Relaxed surfaces of Lu2V2O7 (Fd-3m)

Miller indices refer to the conventional cell with roughly a = 9.9 Å. A slab's termination, or an adsorbate's site, needn't be the most stable one. Unless it was free, the lattice is the bulk crystal's, which may come from another functional.

A (110) slab (12 Lu, 42 O and 12 V atoms, net moment 12 μB), relaxed in r2SCAN+U with the first 16 atoms held:
66
Lattice="7.0034 0 0 0 9.9044 0 0 0 26.3447" pbc="T T F"
O 0.252 8.384 6.303
O 3.282 8.444 6.365
V 1.767 7.601 6.7
Lu 5.253 7.159 6.83
O 0.278 5.931 6.965
O 3.207 5.964 6.966
O 5.252 1.506 8.44
O 5.27 8.562 8.359
Lu 3.534 0.062 8.536
O 1.755 1.155 8.451
O 1.754 4.167 8.501
V 0.105 5.031 8.469
V 3.386 5.032 8.468
O 5.248 5.757 8.489
O 1.736 8.186 8.457
Lu 6.974 0.075 8.564
O 3.829 3.694 9.808
O 6.674 3.69 9.795
O 0.281 6.184 9.892
O 3.196 6.193 9.874
V 5.257 2.417 10.035
Lu 1.75 2.51 10.052
Lu 5.233 7.369 10.14
V 1.732 7.456 10.22
O 3.755 1.261 10.47
O 6.748 1.266 10.456
O 0.296 8.664 10.467
O 3.238 8.662 10.461
V 0.066 0.091 11.938
V 3.524 0.058 11.918
O 1.748 0.702 11.879
O 5.263 3.228 11.946
Lu 3.587 4.736 11.918
Lu 6.931 4.772 11.898
O 5.239 6.145 11.908
O 1.739 6.539 11.906
O 5.291 9.17 11.867
O 1.743 3.625 11.962
O 3.278 8.716 13.336
O 3.752 1.289 13.373
O 6.756 1.277 13.408
O 0.268 8.696 13.386
Lu 5.259 7.628 13.452
V 1.742 7.437 13.559
V 5.261 2.417 13.901
Lu 1.737 2.609 13.946
O 0.102 6.23 13.994
O 3.366 6.265 14.024
O 3.783 3.718 14.074
O 6.715 3.705 14.103
Lu 3.509 0.017 15.251
Lu 0.015 9.899 15.314
O 5.252 1.457 15.444
V 3.409 5.139 15.37
V 0.067 5.16 15.367
O 1.808 8.297 15.365
O 1.76 1.151 15.478
O 1.745 4.304 15.51
O 5.246 8.467 15.455
O 5.241 5.342 15.937
O 0.369 6.324 16.847
O 3.1 6.277 16.857
V 1.763 7.774 17.005
Lu 5.203 7.179 17.069
O 3.194 8.63 17.517
O 0.369 8.713 17.453
